Relaxed structures from a DFT study of the bcc Mo(110) / 3.6 N atoms per nm² / bcc Mo(110) junction

They can include metastable forms and reference structures, such as a clean host or a free molecule. Learned potentials proposed many of the starting structures, and made any amorphous part.

The stack (Mo80N2), relaxed in r2SCAN under constraints:
82
Lattice="7.7178 0 0 2.5726 7.2764 0 0 0 34" pbc="T T F"
Mo 3.859 0 6.5
Mo 1.286 0.91 6.5
Mo 6.431 1.819 6.5
Mo 3.859 2.729 6.5
Mo 1.286 3.638 6.5
Mo 6.431 4.548 6.5
Mo 3.859 5.457 6.5
Mo 9.004 6.367 6.5
Mo 0 0 8.728
Mo 5.145 0.91 8.728
Mo 2.573 1.819 8.728
Mo 7.718 2.729 8.728
Mo 5.145 3.638 8.728
Mo 2.573 4.548 8.728
Mo 7.718 5.457 8.728
Mo 5.145 6.367 8.728
Mo 1.283 0.91 10.96
Mo 6.432 1.822 10.957
Mo 3.86 2.727 10.957
Mo 8.998 3.634 10.953
Mo 6.442 4.544 10.958
Mo 3.857 5.459 10.952
Mo 8.996 6.377 10.954
Mo 6.441 7.273 10.958
Mo 2.539 4.569 13.13
Mo 7.694 0.025 13.163
Mo 5.156 0.893 13.211
Mo 2.583 1.805 13.19
Mo 7.717 2.71 13.227
Mo 5.168 3.632 13.173
Mo 7.729 5.436 13.229
Mo 5.168 6.359 13.175
Mo 3.804 5.573 15.244
Mo 3.811 2.865 15.278
Mo 1.335 0.874 15.448
Mo 6.468 1.692 15.527
Mo 1.295 3.558 15.461
Mo 6.444 4.472 15.494
Mo 9.036 6.258 15.489
Mo 6.509 7.253 15.498
N 4.61 1.629 16.627
N 4.618 4.408 16.637
Mo 2.76 4.345 17.738
Mo 2.783 1.565 17.771
Mo 7.933 2.478 17.804
Mo 7.893 5.163 17.816
Mo 5.292 6.06 17.766
Mo 2.764 7.055 17.776
Mo 5.424 0.464 18.021
Mo 5.417 3.172 17.987
Mo 1.499 0.601 20.035
Mo 1.511 3.327 20.038
Mo 6.689 1.468 20.135
Mo 4.06 2.405 20.091
Mo 6.645 4.232 20.075
Mo 4.071 5.144 20.054
Mo 9.251 6.012 20.101
Mo 6.633 6.954 20.089
Mo 5.37 0.578 22.312
Mo 2.785 1.494 22.306
Mo 7.947 2.403 22.311
Mo 5.367 3.311 22.307
Mo 2.795 4.215 22.307
Mo 7.944 5.128 22.304
Mo 5.359 6.041 22.306
Mo 2.804 6.937 22.311
Mo 1.509 0.581 24.536
Mo 6.654 1.49 24.536
Mo 4.082 2.4 24.536
Mo 1.509 3.31 24.536
Mo 6.654 4.219 24.536
Mo 4.082 5.129 24.536
Mo 9.227 6.038 24.536
Mo 6.654 6.948 24.536
Mo 5.368 0.581 26.764
Mo 2.795 1.49 26.764
Mo 7.94 2.4 26.764
Mo 5.368 3.31 26.764
Mo 2.795 4.219 26.764
Mo 7.94 5.129 26.764
Mo 5.368 6.038 26.764
Mo 2.795 6.948 26.764

The stack (Mo80N2), relaxed in r2SCAN under constraints:
82
Lattice="7.7178 0 0 2.5726 7.2764 0 0 0 34" pbc="T T F"
Mo 3.859 0 6.5
Mo 1.286 0.91 6.5
Mo 6.431 1.819 6.5
Mo 3.859 2.729 6.5
Mo 1.286 3.638 6.5
Mo 6.431 4.548 6.5
Mo 3.859 5.457 6.5
Mo 9.004 6.367 6.5
Mo 0 0 8.728
Mo 5.145 0.91 8.728
Mo 2.573 1.819 8.728
Mo 7.718 2.729 8.728
Mo 5.145 3.638 8.728
Mo 2.573 4.548 8.728
Mo 7.718 5.457 8.728
Mo 5.145 6.367 8.728
Mo 8.993 3.625 10.934
Mo 3.882 5.457 10.942
Mo 8.974 6.405 10.918
Mo 3.86 0.004 10.975
Mo 1.301 0.898 10.976
Mo 6.43 1.809 10.976
Mo 3.866 2.72 10.961
Mo 6.428 4.538 10.97
Mo 2.476 4.684 12.994
Mo 2.638 1.801 13.245
Mo 7.735 2.689 13.181
Mo 7.682 5.448 13.164
Mo 5.174 6.342 13.237
Mo 2.63 7.267 13.225
Mo 5.196 0.838 13.255
Mo 5.141 3.567 13.273
N 3.328 3.536 14.364
Mo 9.014 3.685 15.244
Mo 6.552 1.683 15.511
Mo 6.541 4.385 15.517
Mo 3.943 5.285 15.469
Mo 9.124 6.273 15.491
Mo 6.536 7.069 15.54
Mo 1.426 0.779 15.559
Mo 4.078 2.378 15.786
N 2.047 2.529 16.668
Mo 7.949 2.494 17.754
Mo 5.357 3.377 17.848
Mo 2.737 4.264 17.783
Mo 7.896 5.228 17.772
Mo 5.319 6.075 17.802
Mo 2.774 7 17.792
Mo 5.409 0.615 17.863
Mo 2.897 1.381 18.04
Mo 6.66 4.258 20.047
Mo 9.229 6.062 20.049
Mo 1.489 0.607 20.085
Mo 6.66 1.527 20.059
Mo 4.1 2.44 20.094
Mo 1.504 3.347 20.063
Mo 4.071 5.167 20.053
Mo 6.687 6.935 20.113
Mo 5.375 0.606 22.302
Mo 2.799 1.516 22.303
Mo 7.941 2.433 22.301
Mo 5.375 3.344 22.301
Mo 2.797 4.251 22.298
Mo 7.951 5.148 22.298
Mo 5.369 6.064 22.303
Mo 2.795 6.974 22.299
Mo 1.512 0.609 24.528
Mo 6.657 1.518 24.528
Mo 4.084 2.428 24.528
Mo 1.512 3.337 24.528
Mo 6.657 4.247 24.528
Mo 4.084 5.156 24.528
Mo 9.23 6.066 24.528
Mo 6.657 6.976 24.528
Mo 5.371 0.609 26.756
Mo 2.798 1.518 26.756
Mo 7.943 2.428 26.756
Mo 5.371 3.337 26.756
Mo 2.798 4.247 26.756
Mo 7.943 5.156 26.756
Mo 5.371 6.066 26.756
Mo 2.798 6.976 26.756

The stack (Mo80N2), relaxed in r2SCAN under constraints:
82
Lattice="7.7178 0 0 2.5726 7.2764 0 0 0 34" pbc="T T F"
Mo 3.859 0 6.5
Mo 1.286 0.91 6.5
Mo 6.431 1.819 6.5
Mo 3.859 2.729 6.5
Mo 1.286 3.638 6.5
Mo 6.431 4.548 6.5
Mo 3.859 5.457 6.5
Mo 9.004 6.367 6.5
Mo 0 0 8.728
Mo 5.145 0.91 8.728
Mo 2.573 1.819 8.728
Mo 7.718 2.729 8.728
Mo 5.145 3.638 8.728
Mo 2.573 4.548 8.728
Mo 7.718 5.457 8.728
Mo 5.145 6.367 8.728
Mo 3.86 0.007 10.954
Mo 1.289 0.906 10.957
Mo 6.423 1.82 10.955
Mo 3.867 2.719 10.959
Mo 9 3.636 10.953
Mo 6.434 4.546 10.957
Mo 3.862 5.459 10.952
Mo 9.004 6.366 10.957
Mo 7.706 0.03 13.158
Mo 5.157 0.894 13.231
Mo 2.587 1.806 13.199
Mo 7.709 2.713 13.183
Mo 5.155 3.622 13.199
Mo 2.583 4.532 13.172
Mo 7.694 5.478 13.158
Mo 5.165 6.369 13.185
Mo 8.896 3.739 15.261
Mo 3.801 5.592 15.262
Mo 1.385 0.908 15.486
Mo 6.492 1.726 15.483
Mo 3.918 2.65 15.514
Mo 6.407 4.454 15.491
Mo 9.037 6.325 15.461
Mo 6.494 7.185 15.482
N 2.103 2.631 16.632
N 4.535 4.352 16.633
Mo 5.319 0.658 17.804
Mo 7.949 2.529 17.774
Mo 2.72 4.333 17.751
Mo 7.864 5.257 17.782
Mo 5.253 6.075 17.779
Mo 2.717 7.074 17.783
Mo 2.837 1.391 18.003
Mo 5.46 3.244 18.003
Mo 9.199 6.089 20.034
Mo 1.473 0.615 20.079
Mo 6.662 1.505 20.106
Mo 4.055 2.451 20.092
Mo 1.483 3.362 20.065
Mo 6.647 4.27 20.081
Mo 4.051 5.177 20.066
Mo 6.649 6.953 20.106
Mo 5.351 0.617 22.307
Mo 2.776 1.524 22.312
Mo 7.922 2.438 22.307
Mo 5.355 3.348 22.311
Mo 2.771 4.264 22.305
Mo 7.932 5.164 22.309
Mo 5.349 6.077 22.307
Mo 2.778 6.977 22.31
Mo 1.492 0.618 24.536
Mo 6.637 1.527 24.536
Mo 4.064 2.437 24.536
Mo 1.492 3.347 24.536
Mo 6.637 4.256 24.536
Mo 4.064 5.166 24.536
Mo 9.21 6.075 24.536
Mo 6.637 6.985 24.536
Mo 5.351 0.618 26.764
Mo 2.778 1.527 26.764
Mo 7.923 2.437 26.764
Mo 5.351 3.347 26.764
Mo 2.778 4.256 26.764
Mo 7.923 5.166 26.764
Mo 5.351 6.075 26.764
Mo 2.778 6.985 26.764

The stack (Mo80N2), relaxed in r2SCAN under constraints:
82
Lattice="7.7178 0 0 2.5726 7.2764 0 0 0 34" pbc="T T F"
Mo 3.859 0 6.5
Mo 1.286 0.91 6.5
Mo 6.431 1.819 6.5
Mo 3.859 2.729 6.5
Mo 1.286 3.638 6.5
Mo 6.431 4.548 6.5
Mo 3.859 5.457 6.5
Mo 9.004 6.367 6.5
Mo 0 0 8.728
Mo 5.145 0.91 8.728
Mo 2.573 1.819 8.728
Mo 7.718 2.729 8.728
Mo 5.145 3.638 8.728
Mo 2.573 4.548 8.728
Mo 7.718 5.457 8.728
Mo 5.145 6.367 8.728
Mo 6.434 1.819 10.947
Mo 6.439 4.547 10.948
Mo 3.856 5.454 10.947
Mo 9.004 6.361 10.948
Mo 3.854 0.005 10.963
Mo 1.288 0.914 10.96
Mo 3.856 2.729 10.96
Mo 9.001 3.642 10.963
Mo 5.166 0.908 13.176
Mo 2.539 1.869 13.19
Mo 7.707 2.735 13.204
Mo 5.173 3.644 13.171
Mo 2.571 4.562 13.203
Mo 7.723 5.451 13.188
Mo 5.139 6.347 13.174
Mo 10.276 7.254 13.172
Mo 3.727 0.192 15.257
N 2.547 1.857 15.404
Mo 1.009 0.659 15.466
Mo 6.453 1.785 15.461
Mo 4.189 2.909 15.465
Mo 1.339 3.559 15.474
Mo 6.56 4.591 15.494
Mo 3.883 5.425 15.458
Mo 8.922 6.258 15.499
N 7.121 6.294 16.587
Mo 5.208 0.761 17.724
Mo 2.636 1.732 17.671
Mo 5.257 6.257 17.721
Mo 7.768 2.565 17.756
Mo 5.263 3.521 17.789
Mo 2.708 4.446 17.754
Mo 2.643 7.128 17.787
Mo 7.929 5.158 17.979
Mo 1.403 0.763 19.983
Mo 6.532 1.663 20.006
Mo 3.954 2.57 19.982
Mo 1.427 3.438 20.034
Mo 6.527 4.386 20.037
Mo 3.97 5.311 20.005
Mo 9.123 6.219 20.039
Mo 6.534 7.132 19.99
Mo 5.25 0.759 22.236
Mo 2.69 1.652 22.238
Mo 7.831 2.567 22.238
Mo 5.252 3.481 22.241
Mo 2.687 4.386 22.239
Mo 7.83 5.298 22.238
Mo 5.25 6.216 22.236
Mo 2.685 7.123 22.24
Mo 1.397 0.752 24.466
Mo 6.542 1.661 24.466
Mo 3.97 2.571 24.466
Mo 1.397 3.48 24.466
Mo 6.542 4.39 24.466
Mo 3.97 5.299 24.466
Mo 9.115 6.209 24.466
Mo 6.542 7.118 24.466
Mo 5.256 0.752 26.694
Mo 2.683 1.661 26.694
Mo 7.829 2.571 26.694
Mo 5.256 3.48 26.694
Mo 2.683 4.39 26.694
Mo 7.829 5.299 26.694
Mo 5.256 6.209 26.694
Mo 2.683 7.118 26.694

The stack (Mo79N2), relaxed in r2SCAN under constraints:
81
Lattice="7.7178 0 0 2.5726 7.2764 0 0 0 34" pbc="T T F"
Mo 3.859 0 6.5
Mo 1.286 0.91 6.5
Mo 6.431 1.819 6.5
Mo 3.859 2.729 6.5
Mo 1.286 3.638 6.5
Mo 6.431 4.548 6.5
Mo 3.859 5.457 6.5
Mo 9.004 6.367 6.5
Mo 0 0 8.728
Mo 5.145 0.91 8.728
Mo 2.573 1.819 8.728
Mo 7.718 2.729 8.728
Mo 5.145 3.638 8.728
Mo 2.573 4.548 8.728
Mo 7.718 5.457 8.728
Mo 5.145 6.367 8.728
Mo 3.841 0.024 10.924
Mo 6.425 4.533 10.942
Mo 9.021 6.366 10.944
Mo 1.285 0.909 10.966
Mo 6.444 1.814 10.968
Mo 3.86 2.732 10.967
Mo 1.287 3.635 10.959
Mo 3.857 5.444 10.968
Mo 7.642 5.563 13.015
Mo 5.177 0.915 13.198
Mo 2.607 1.77 13.17
Mo 5.163 3.612 13.203
Mo 5.129 6.338 13.199
Mo 2.591 7.252 13.204
Mo 7.795 2.747 13.275
Mo 2.528 4.478 13.28
N 8.477 4.383 14.434
Mo 1.345 0.939 15.437
Mo 6.451 1.713 15.418
Mo 3.813 2.681 15.436
Mo 6.592 4.431 15.402
Mo 3.952 5.403 15.42
Mo 9.061 6.173 15.401
Mo 6.488 7.195 15.42
N 1.927 2.732 16.404
Mo 5.275 0.775 17.635
Mo 7.873 2.636 17.554
Mo 5.239 3.502 17.632
Mo 2.611 4.369 17.558
Mo 5.229 6.199 17.635
Mo 2.668 7.142 17.63
Mo 7.797 5.346 17.667
Mo 2.761 1.553 17.825
Mo 1.38 0.747 19.89
Mo 6.546 1.672 19.867
Mo 3.981 2.585 19.892
Mo 1.397 3.482 19.872
Mo 6.544 4.384 19.863
Mo 3.958 5.3 19.868
Mo 9.119 6.206 19.863
Mo 6.563 7.092 19.911
Mo 5.26 0.746 22.108
Mo 2.686 1.656 22.113
Mo 7.828 2.571 22.108
Mo 5.261 3.481 22.109
Mo 2.683 4.391 22.108
Mo 7.835 5.29 22.113
Mo 5.26 6.205 22.106
Mo 2.681 7.114 22.109
Mo 1.4 0.748 24.337
Mo 6.545 1.657 24.337
Mo 3.972 2.567 24.337
Mo 1.4 3.476 24.337
Mo 6.545 4.386 24.337
Mo 3.973 5.295 24.337
Mo 9.118 6.205 24.337
Mo 6.545 7.115 24.337
Mo 5.259 0.748 26.565
Mo 2.686 1.657 26.565
Mo 7.831 2.567 26.565
Mo 5.259 3.476 26.565
Mo 2.686 4.386 26.565
Mo 7.831 5.295 26.565
Mo 5.259 6.205 26.565
Mo 2.686 7.115 26.565

The stack (Mo79N2), relaxed in r2SCAN under constraints:
81
Lattice="7.7178 0 0 2.5726 7.2764 0 0 0 34" pbc="T T F"
Mo 3.859 0 6.5
Mo 1.286 0.91 6.5
Mo 6.431 1.819 6.5
Mo 3.859 2.729 6.5
Mo 1.286 3.638 6.5
Mo 6.431 4.548 6.5
Mo 3.859 5.457 6.5
Mo 9.004 6.367 6.5
Mo 0 0 8.728
Mo 5.145 0.91 8.728
Mo 2.573 1.819 8.728
Mo 7.718 2.729 8.728
Mo 5.145 3.638 8.728
Mo 2.573 4.548 8.728
Mo 7.718 5.457 8.728
Mo 5.145 6.367 8.728
Mo 6.432 4.548 10.93
Mo 3.857 0.013 10.954
Mo 1.286 0.91 10.969
Mo 6.434 1.807 10.954
Mo 3.851 2.724 10.953
Mo 1.297 3.632 10.954
Mo 3.848 5.464 10.954
Mo 9.012 6.371 10.953
Mo 7.7 2.754 13.136
Mo 5.163 6.342 13.136
Mo 5.145 0.91 13.177
Mo 5.15 3.642 13.153
Mo 2.573 4.548 13.179
Mo 7.713 5.454 13.153
Mo 0.042 0.03 13.272
Mo 2.531 1.79 13.272
N 0.167 0.118 15.382
Mo 3.754 0.064 15.383
N 2.406 1.701 15.382
Mo 6.536 1.756 15.383
Mo 4.059 2.871 15.383
Mo 1.308 3.514 15.383
Mo 6.432 4.548 15.389
Mo 3.837 5.582 15.383
Mo 8.804 6.225 15.383
Mo 0.037 0.025 17.492
Mo 2.536 1.794 17.492
Mo 5.145 0.91 17.586
Mo 7.704 2.749 17.627
Mo 5.151 3.643 17.612
Mo 2.573 4.548 17.584
Mo 7.712 5.453 17.612
Mo 5.159 6.346 17.627
Mo 3.856 0.013 19.808
Mo 1.286 0.91 19.8
Mo 6.434 1.806 19.808
Mo 3.852 2.724 19.812
Mo 1.298 3.631 19.808
Mo 6.432 4.548 19.834
Mo 3.848 5.464 19.808
Mo 9.012 6.371 19.812
Mo 0 0 22.038
Mo 5.145 0.91 22.037
Mo 2.573 1.82 22.038
Mo 7.721 2.725 22.044
Mo 5.147 3.64 22.032
Mo 2.573 4.548 22.037
Mo 7.717 5.456 22.032
Mo 5.143 6.371 22.044
Mo 3.859 0 24.266
Mo 1.287 0.91 24.266
Mo 6.432 1.819 24.266
Mo 3.859 2.729 24.266
Mo 1.287 3.638 24.266
Mo 6.432 4.548 24.266
Mo 3.859 5.458 24.266
Mo 9.004 6.367 24.266
Mo 0 0 26.494
Mo 5.146 0.91 26.494
Mo 2.573 1.819 26.494
Mo 7.718 2.729 26.494
Mo 5.146 3.638 26.494
Mo 2.573 4.548 26.494
Mo 7.718 5.458 26.494
Mo 5.146 6.367 26.494

The stack (Mo80N2), relaxed in r2SCAN under constraints:
82
Lattice="7.7178 0 0 2.5726 7.2764 0 0 0 34" pbc="T T F"
Mo 3.859 0 6.5
Mo 1.286 0.91 6.5
Mo 6.431 1.819 6.5
Mo 3.859 2.729 6.5
Mo 1.286 3.638 6.5
Mo 6.431 4.548 6.5
Mo 3.859 5.457 6.5
Mo 9.004 6.367 6.5
Mo 0 0 8.728
Mo 5.145 0.91 8.728
Mo 2.573 1.819 8.728
Mo 7.718 2.729 8.728
Mo 5.145 3.638 8.728
Mo 2.573 4.548 8.728
Mo 7.718 5.457 8.728
Mo 5.145 6.367 8.728
Mo 6.433 4.55 10.95
Mo 3.858 5.455 10.95
Mo 3.861 0.007 10.96
Mo 1.277 0.925 10.955
Mo 6.44 1.804 10.955
Mo 3.857 2.722 10.96
Mo 9 3.632 10.956
Mo 9.008 6.373 10.956
Mo 5.173 3.585 13.126
Mo 5.117 6.42 13.127
Mo 0.002 0.006 13.214
Mo 5.16 0.91 13.227
Mo 2.558 1.819 13.227
Mo 7.716 2.722 13.214
Mo 2.55 4.524 13.179
Mo 7.74 5.481 13.179
Mo 6.375 4.743 15.211
Mo 3.915 5.262 15.211
Mo 3.886 0.034 15.468
Mo 1.291 0.851 15.533
Mo 6.427 1.878 15.533
Mo 3.832 2.695 15.468
Mo 8.958 3.596 15.526
Mo 9.05 6.409 15.526
N 7.056 3.624 16.644
N 3.234 6.381 16.644
Mo 5.107 0.894 17.82
Mo 2.611 1.835 17.82
Mo 5.193 3.615 17.753
Mo 2.627 4.579 17.768
Mo 7.664 5.426 17.768
Mo 5.097 6.39 17.753
Mo 7.553 0.117 18.08
Mo 7.883 2.612 18.08
Mo 3.866 2.741 20.061
Mo 1.317 3.65 20.113
Mo 6.426 4.55 20.076
Mo 3.865 5.455 20.076
Mo 8.973 6.355 20.113
Mo 6.425 7.264 20.061
Mo 1.329 0.864 20.161
Mo 6.389 1.864 20.161
Mo 7.715 0 22.339
Mo 5.138 0.912 22.331
Mo 2.581 1.817 22.331
Mo 7.721 2.729 22.339
Mo 5.133 3.65 22.335
Mo 2.582 4.55 22.332
Mo 7.708 5.455 22.332
Mo 5.158 6.355 22.335
Mo 3.859 0 24.561
Mo 1.287 0.91 24.561
Mo 6.432 1.819 24.561
Mo 3.859 2.729 24.561
Mo 1.287 3.638 24.561
Mo 6.432 4.548 24.561
Mo 3.859 5.457 24.561
Mo 9.004 6.367 24.561
Mo 0 0 26.789
Mo 5.145 0.91 26.789
Mo 2.573 1.819 26.789
Mo 7.718 2.729 26.789
Mo 5.145 3.638 26.789
Mo 2.573 4.548 26.789
Mo 7.718 5.457 26.789
Mo 5.145 6.367 26.789

The stack (Mo79N2), relaxed in r2SCAN under constraints:
81
Lattice="7.7178 0 0 2.5726 7.2764 0 0 0 34" pbc="T T F"
Mo 3.859 0 6.5
Mo 1.286 0.91 6.5
Mo 6.431 1.819 6.5
Mo 3.859 2.729 6.5
Mo 1.286 3.638 6.5
Mo 6.431 4.548 6.5
Mo 3.859 5.457 6.5
Mo 9.004 6.367 6.5
Mo 0 0 8.728
Mo 5.145 0.91 8.728
Mo 2.573 1.819 8.728
Mo 7.718 2.729 8.728
Mo 5.145 3.638 8.728
Mo 2.573 4.548 8.728
Mo 7.718 5.457 8.728
Mo 5.145 6.367 8.728
Mo 1.295 0.923 10.942
Mo 6.43 1.824 10.941
Mo 3.853 5.46 10.938
Mo 3.873 2.733 10.973
Mo 9 3.644 10.967
Mo 6.441 4.543 10.96
Mo 8.995 6.365 10.965
Mo 6.449 7.275 10.964
Mo 7.696 0.033 13.11
Mo 5.144 6.38 13.116
Mo 5.157 0.912 13.217
Mo 2.587 1.818 13.212
Mo 7.705 2.699 13.185
Mo 5.147 3.614 13.164
Mo 2.572 4.539 13.174
Mo 7.673 5.407 13.311
Mo 3.86 5.604 15.181
Mo 1.393 0.937 15.419
Mo 8.906 3.657 15.416
N 7.561 5.283 15.446
Mo 9.21 6.498 15.423
Mo 6.497 7.131 15.424
Mo 6.492 1.8 15.452
Mo 3.937 2.734 15.463
N 4.481 4.445 16.586
Mo 2.668 4.429 17.645
Mo 7.755 5.313 17.566
Mo 5.222 0.753 17.68
Mo 2.665 1.682 17.669
Mo 7.837 2.579 17.716
Mo 5.179 6.191 17.653
Mo 2.656 7.181 17.702
Mo 5.354 3.34 17.906
Mo 1.406 0.751 19.919
Mo 3.961 2.571 19.938
Mo 1.385 3.49 19.918
Mo 6.56 4.404 19.948
Mo 3.961 5.302 19.942
Mo 9.112 6.207 19.898
Mo 6.535 7.113 19.9
Mo 6.562 1.617 19.987
Mo 5.256 0.743 22.156
Mo 2.676 1.65 22.161
Mo 7.835 2.563 22.166
Mo 5.254 3.47 22.166
Mo 2.68 4.388 22.153
Mo 7.827 5.296 22.159
Mo 5.256 6.207 22.161
Mo 2.689 7.101 22.165
Mo 1.401 0.746 24.388
Mo 6.546 1.655 24.388
Mo 3.974 2.565 24.388
Mo 1.401 3.474 24.388
Mo 6.546 4.384 24.388
Mo 3.974 5.293 24.388
Mo 9.119 6.203 24.388
Mo 6.546 7.112 24.388
Mo 5.26 0.746 26.616
Mo 2.687 1.655 26.616
Mo 7.833 2.565 26.616
Mo 5.26 3.474 26.616
Mo 2.687 4.384 26.616
Mo 7.833 5.293 26.616
Mo 5.26 6.203 26.616
Mo 2.687 7.112 26.616

The stack (Mo79N2), relaxed in r2SCAN under constraints:
81
Lattice="7.7178 0 0 2.5726 7.2764 0 0 0 34" pbc="T T F"
Mo 3.859 0 6.5
Mo 1.286 0.91 6.5
Mo 6.431 1.819 6.5
Mo 3.859 2.729 6.5
Mo 1.286 3.638 6.5
Mo 6.431 4.548 6.5
Mo 3.859 5.457 6.5
Mo 9.004 6.367 6.5
Mo 0 0 8.728
Mo 5.145 0.91 8.728
Mo 2.573 1.819 8.728
Mo 7.718 2.729 8.728
Mo 5.145 3.638 8.728
Mo 2.573 4.548 8.728
Mo 7.718 5.457 8.728
Mo 5.145 6.367 8.728
Mo 1.286 0.918 10.947
Mo 6.427 4.556 10.947
Mo 9.011 6.364 10.948
Mo 3.864 0.005 10.967
Mo 6.434 1.816 10.954
Mo 3.854 2.729 10.953
Mo 1.284 3.628 10.972
Mo 3.856 5.459 10.955
Mo 5.117 6.411 13.147
Mo 7.718 0.008 13.179
Mo 5.158 0.9 13.186
Mo 2.572 1.812 13.216
Mo 7.732 2.725 13.18
Mo 5.142 3.615 13.162
Mo 2.581 4.548 13.2
Mo 7.744 5.458 13.164
Mo 6.354 4.658 15.204
Mo 3.895 2.665 15.412
Mo 1.308 3.614 15.443
Mo 3.873 5.394 15.428
Mo 9.079 6.443 15.446
Mo 6.47 7.254 15.404
Mo 1.235 0.856 15.463
N 7.114 0.882 16.478
N 7.231 3.646 16.598
Mo 5.356 0.803 17.608
Mo 5.334 3.514 17.621
Mo 2.769 1.654 17.694
Mo 2.726 4.336 17.731
Mo 7.873 5.277 17.676
Mo 5.317 6.23 17.698
Mo 7.935 2.328 17.832
Mo 2.814 6.927 17.883
Mo 4.062 2.507 19.931
Mo 6.629 7.064 19.926
Mo 1.517 0.669 20.013
Mo 6.608 1.584 19.976
Mo 1.482 3.42 19.969
Mo 6.624 4.325 19.95
Mo 4.082 5.205 19.977
Mo 9.183 6.146 19.991
Mo 5.337 0.682 22.197
Mo 2.78 1.586 22.197
Mo 7.916 2.496 22.197
Mo 5.343 3.403 22.197
Mo 2.775 4.312 22.192
Mo 7.91 5.227 22.194
Mo 5.353 6.124 22.197
Mo 2.777 7.039 22.202
Mo 1.488 0.675 24.424
Mo 6.634 1.584 24.424
Mo 4.061 2.494 24.424
Mo 1.488 3.403 24.424
Mo 6.634 4.313 24.424
Mo 4.061 5.223 24.424
Mo 9.206 6.132 24.424
Mo 6.634 7.042 24.424
Mo 5.347 0.675 26.651
Mo 2.775 1.584 26.651
Mo 7.92 2.494 26.651
Mo 5.347 3.403 26.651
Mo 2.775 4.313 26.651
Mo 7.92 5.223 26.651
Mo 5.347 6.132 26.651
Mo 2.775 7.042 26.651

The stack (Mo79N2), relaxed in r2SCAN under constraints:
81
Lattice="7.7178 0 0 2.5726 7.2764 0 0 0 34" pbc="T T F"
Mo 3.859 0 6.5
Mo 1.286 0.91 6.5
Mo 6.431 1.819 6.5
Mo 3.859 2.729 6.5
Mo 1.286 3.638 6.5
Mo 6.431 4.548 6.5
Mo 3.859 5.457 6.5
Mo 9.004 6.367 6.5
Mo 0 0 8.728
Mo 5.145 0.91 8.728
Mo 2.573 1.819 8.728
Mo 7.718 2.729 8.728
Mo 5.145 3.638 8.728
Mo 2.573 4.548 8.728
Mo 7.718 5.457 8.728
Mo 5.145 6.367 8.728
Mo 6.441 4.548 10.944
Mo 3.856 5.45 10.943
Mo 3.857 0.009 10.957
Mo 1.287 0.914 10.96
Mo 6.431 1.816 10.951
Mo 3.853 2.729 10.96
Mo 9.004 3.646 10.96
Mo 9.016 6.373 10.967
Mo 5.119 6.336 13.148
Mo 5.156 0.905 13.185
Mo 2.506 1.853 13.206
Mo 7.696 2.719 13.181
Mo 5.165 3.636 13.161
Mo 2.578 4.561 13.199
Mo 7.722 5.456 13.186
Mo 2.575 7.264 13.188
Mo 3.559 0.184 15.239
N 2.369 1.753 15.387
Mo 6.496 1.76 15.404
Mo 4.115 2.867 15.416
Mo 1.335 3.484 15.437
Mo 6.538 4.571 15.439
Mo 3.865 5.461 15.422
Mo 9.003 6.341 15.435
N 7.117 6.31 16.484
Mo 5.206 0.771 17.622
Mo 2.588 1.705 17.558
Mo 7.759 2.549 17.672
Mo 5.237 3.515 17.705
Mo 2.688 4.446 17.667
Mo 5.232 6.254 17.654
Mo 2.653 7.139 17.694
Mo 7.906 5.163 17.876
Mo 1.391 0.762 19.891
Mo 6.521 1.667 19.912
Mo 3.947 2.572 19.885
Mo 1.417 3.443 19.942
Mo 6.528 4.389 19.942
Mo 3.963 5.309 19.918
Mo 9.123 6.23 19.928
Mo 6.528 7.134 19.902
Mo 5.244 0.759 22.137
Mo 2.677 1.65 22.144
Mo 7.824 2.568 22.148
Mo 5.24 3.478 22.15
Mo 2.677 4.389 22.142
Mo 5.244 6.215 22.148
Mo 2.674 7.123 22.146
Mo 7.818 5.295 22.15
Mo 1.391 0.753 24.373
Mo 6.537 1.662 24.373
Mo 3.964 2.572 24.373
Mo 1.391 3.481 24.373
Mo 6.537 4.391 24.373
Mo 3.964 5.301 24.373
Mo 9.109 6.21 24.373
Mo 6.537 7.12 24.373
Mo 5.25 0.753 26.601
Mo 2.678 1.662 26.601
Mo 7.823 2.572 26.601
Mo 5.25 3.481 26.601
Mo 2.678 4.391 26.601
Mo 7.823 5.301 26.601
Mo 5.25 6.21 26.601
Mo 2.678 7.12 26.601
